Relaxed crystal structures

YAlI (P-3m1), relaxed in r2SCAN+rVV10:
{"group": "P-3m1", "cell": {"a": 4.259, "c": 11.404}, "sites": [["Y", "2c", 0, 0, 0.1794], ["Al", "2d", "1/3", "2/3", 0.0179], ["I", "2d", "1/3", "2/3", 0.6491]]}

LaAlI (P-3m1), relaxed in r2SCAN+rVV10:
{"group": "P-3m1", "cell": {"a": 4.413, "c": 11.91}, "sites": [["La", "2c", 0, 0, 0.1849], ["Al", "2d", "1/3", "2/3", 0.0141], ["I", "2d", "1/3", "2/3", 0.6407]]}

LaRuI (P-3m1), relaxed in r2SCAN+rVV10:
{"group": "P-3m1", "cell": {"a": 4.27, "c": 11.933}, "sites": [["La", "2c", 0, 0, 0.1727], ["Ru", "2d", "1/3", "2/3", 0.0076], ["I", "2d", "1/3", "2/3", 0.6424]]}

LaPtI (P-3m1), relaxed in r2SCAN+rVV10:
{"group": "P-3m1", "cell": {"a": 4.39, "c": 11.638}, "sites": [["La", "2c", 0, 0, 0.1703], ["Pt", "2d", "1/3", "2/3", 0.0387], ["I", "2d", "1/3", "2/3", 0.6447]]}

LuRhI (P-3m1), relaxed in r2SCAN+rVV10:
{"group": "P-3m1", "cell": {"a": 4.212, "c": 10.814}, "sites": [["Lu", "2c", 0, 0, 0.1576], ["Rh", "2d", "1/3", "2/3", 0.0038], ["I", "2d", "1/3", "2/3", 0.6582]]}

LaZnI (P-3m1), relaxed in r2SCAN+rVV10:
{"group": "P-3m1", "cell": {"a": 4.386, "c": 11.63}, "sites": [["La", "2c", 0, 0, 0.1717], ["Zn", "2d", "1/3", "2/3", 0.0028], ["I", "2d", "1/3", "2/3", 0.6445]]}

AgLaI (P-3m1), relaxed in r2SCAN+rVV10:
{"group": "P-3m1", "cell": {"a": 4.538, "c": 11.557}, "sites": [["La", "2c", 0, 0, 0.1765], ["Ag", "2d", "1/3", "2/3", 0.005], ["I", "2d", "1/3", "2/3", 0.6428]]}

LaGaI (P-3m1), relaxed in r2SCAN+rVV10:
{"group": "P-3m1", "cell": {"a": 4.332, "c": 11.907}, "sites": [["La", "2c", 0, 0, 0.1802], ["Ga", "2d", "1/3", "2/3", 0.0273], ["I", "2d", "1/3", "2/3", 0.6418]]}
